Relaxed structures from a DFT study of rutile TiO2 with 1 Ge for Ti in 8 formula units; (001) film at +2% biaxial strain

They can include metastable forms, forms that only their symmetry keeps from distorting, and reference structures, such as a clean host or a free molecule. Many lattices were held, and may come from another functional. Learned potentials proposed many of the starting structures, and made any amorphous part.

A crystal, started in the rutile structure (GeTi7O16), loosely relaxed in PBEsol while clamped as a (001) film:
{"group": "P-1", "cell": {"a": 6.584, "b": 6.617, "c": 7.447, "alpha": 116.31, "beta": 116.23, "gamma": 90.0}, "sites": [["Ge", "1d", 0.5, 0, 0], ["O", "2i", 0.0564, 0.2502, 0.5006], ["O", "2i", 0.1248, 0.4298, 0.2492], ["O", "2i", 0.1263, 0.8189, 0.2528], ["O", "2i", 0.1967, 0.0002, 0.0001], ["O", "2i", 0.3047, 0.5002, 0.0006], ["O", "2i", 0.3784, 0.071, 0.7577], ["O", "2i", 0.3793, 0.6898, 0.7588], ["O", "2i", 0.4442, 0.2513, 0.5011], ["Ti", "1c", 0, 0.5, 0], ["Ti", "2i", 0.1182, 0.1077, 0.2504], ["Ti", "2i", 0.2603, 0.7279, 0.4993], ["Ti", "2i", 0.3711, 0.3557, 0.7522]]}

A crystal, started in the rutile structure (GeTi7O16), loosely relaxed in PBEsol while clamped as a (001) film:
{"group": "C2", "cell": {"a": 13.353, "b": 6.617, "c": 6.584, "beta": 119.54}, "sites": [["Ge", "2b", 0, 0.1271, 0.5], ["O", "4c", 0, 0.1256, 0.8032], ["O", "4c", 0.0004, 0.6255, 0.3048], ["O", "4c", 0.1207, 0.9329, 0.6212], ["O", "4c", 0.1214, 0.3153, 0.6213], ["O", "4c", 0.1252, 0.8205, 0.1254], ["O", "4c", 0.1265, 0.4318, 0.1263], ["O", "4c", 0.2495, 0.6267, 0.5561], ["O", "4c", 0.2498, 0.6265, 0.9439], ["Ti", "2a", 0, 0.6107, 0], ["Ti", "4c", 0.1238, 0.643, 0.6289], ["Ti", "4c", 0.1254, 0.1265, 0.1164], ["Ti", "4c", 0.2494, 0.6426, 0.2617]]}

A crystal, started in the rutile structure (1 Ge, 16 O and 7 Ti atoms), relaxed in PBEsol while clamped as a (001) film:
24
Lattice="4.6788 4.6788 -0.0039 4.6558 -4.6558 0 -4.6751 -0.02 -5.8063" pbc="T T T"
O -1.431 3.214 -5.8
Ti 2.17 -2.388 -4.367
O 0.896 -0.918 -4.369
O -0.904 0.892 -4.366
O 3.766 0.904 -4.36
Ti 2.476 2.393 -4.361
O 0.913 3.752 -4.361
O 1.442 -3.226 -2.859
O 3.229 -1.44 -2.867
Ti 4.576 -0.099 -2.901
Ti 0.057 0.1 -2.911
O 1.438 1.43 -2.929
O 3.251 3.241 -2.91
O 3.743 -3.748 -1.459
Ge 2.336 -2.343 -1.459
O 0.917 -0.924 -1.46
O 5.58 -0.908 -1.459
O 3.76 0.914 -1.466
Ti 2.312 2.362 -1.46
O 3.219 -1.446 -0.059
O 6.109 1.448 -0.055
Ti 4.73 0.138 -0.021
O 1.431 1.423 -0.013
Ti 4.635 4.557 -0.007

A crystal, started in the rutile structure (GeTi7O16), relaxed in r2SCAN+rVV10 while clamped as a (001) film:
{"group": "P-1", "cell": {"a": 6.573, "b": 6.594, "c": 7.452, "alpha": 116.19, "beta": 116.17, "gamma": 90.0}, "sites": [["Ge", "1d", 0.5, 0, 0], ["O", "2i", 0.056, 0.2502, 0.5007], ["O", "2i", 0.1252, 0.4299, 0.2503], ["O", "2i", 0.1262, 0.8193, 0.2525], ["O", "2i", 0.1977, 0, 0], ["O", "2i", 0.3042, 0.5001, 0.0003], ["O", "2i", 0.3792, 0.0715, 0.7589], ["O", "2i", 0.3796, 0.6894, 0.7593], ["O", "2i", 0.4446, 0.2509, 0.501], ["Ti", "1c", 0, 0.5, 0], ["Ti", "2i", 0.1203, 0.1099, 0.2501], ["Ti", "2i", 0.2568, 0.7306, 0.5003], ["Ti", "2i", 0.373, 0.3581, 0.752]]}

A crystal, started in the rutile structure (GeTi7O16), relaxed in LDA while clamped as a (001) film:
{"group": "C2/m", "cell": {"a": 13.25, "b": 6.532, "c": 6.545, "beta": 119.55}, "sites": [["Ge", "2b", 0, 0.5, 0], ["O", "4g", 0, 0.1977, 0], ["O", "4h", 0, 0.3037, 0.5], ["O", "4i", 0.1206, 0.5, 0.3125], ["O", "4i", 0.1213, 0.5, 0.9289], ["O", "4i", 0.1247, 0, 0.4287], ["O", "4i", 0.1267, 0, 0.8197], ["O", "8j", 0.2497, 0.3053, 0.749], ["Ti", "2c", 0, 0, 0.5], ["Ti", "4i", 0.1242, 0.5, 0.6394], ["Ti", "4i", 0.1252, 0, 0.1119], ["Ti", "4i", 0.2498, 0, 0.732]]}
